Relaxed point defects in Ti5N6 (Cmcm)

Each is one defect in a periodic cell, named by the atoms that it adds and removes. Nearby atoms may have rearranged, and its site needn't be the most stable one. Unless it was free, the lattice is the bulk crystal's, which may come from another functional.

One interstitial H atom (HN36Ti30), relaxed in r2SCAN with the lattice free:
67
Lattice="0 0 15.1599 0.0076 -9.7816 -30.3198 4.3308 14.6691 45.4797" pbc="T T T"
N 0.011 -7.143 -21.461
Ti 0.006 -8.391 -18.956
N 0.011 -7.143 -16.452
Ti 0.021 -6.218 -14.491
N 0.01 -5.283 -12.649
N 0.033 -7.753 -11.376
N 0.01 -5.283 -10.104
Ti 1.453 -3.848 -9.658
Ti 0.021 -6.218 -8.261
Ti 0.016 -3.582 -6.875
N 1.453 -2.255 -6.299
N 0.012 -4.504 -5.058
Ti 1.462 -3.497 -3.797
N 0.003 -2.019 -3.797
N 0.012 -4.504 -2.535
Ti 0.008 -1.031 -2.101
N 1.453 -2.255 -1.294
Ti 0.016 -3.582 -0.718
N 0.001 -0.006 -0.016
Ti 1.443 -1.321 0.676
N 0.002 -2.649 1.254
Ti 1.453 -3.848 2.064
N 1.44 -0.402 2.518
N 1.437 -2.865 3.783
N 1.44 -0.402 5.049
Ti 2.918 0.942 5.651
N 0.002 -2.649 6.313
Ti 1.443 -1.321 6.891
N 0.001 -0.006 7.583
Ti 1.444 1.309 8.279
N 2.898 2.639 8.85
Ti 0.008 -1.031 9.667
N 1.45 0.385 10.104
Ti 2.897 1.369 11.363
N 1.454 2.87 11.363
N 1.45 0.385 12.623
Ti 1.449 3.859 13.058
N 2.898 2.639 13.877
Ti 1.444 1.309 14.448
N 1.45 4.885 15.144
Ti 2.894 3.576 15.847
N 1.452 2.224 16.396
Ti 2.918 0.942 17.076
N 2.892 4.503 17.672
H 1.87 1.625 18.943
N 2.857 1.943 18.943
Ti 1.395 3.63 18.943
N 2.892 4.503 20.215
Ti 4.334 5.91 20.666
N 1.452 2.224 21.491
Ti 2.894 3.576 22.039
N 1.45 4.885 22.742
Ti 2.892 6.189 23.441
Ti 1.449 3.859 24.829
N 2.896 5.276 25.259
N 2.895 7.762 26.523
N 2.896 5.276 27.788
Ti 2.891 8.76 28.247
Ti 2.892 6.189 29.605
N 2.894 9.769 30.298
N 2.896 7.133 31.574
Ti 4.334 5.91 32.38
Ti 2.875 8.404 34.103
N 2.896 7.133 36.632
N 2.894 9.769 37.909
Ti 2.891 8.76 39.96
Ti 4.328 13.296 49.263
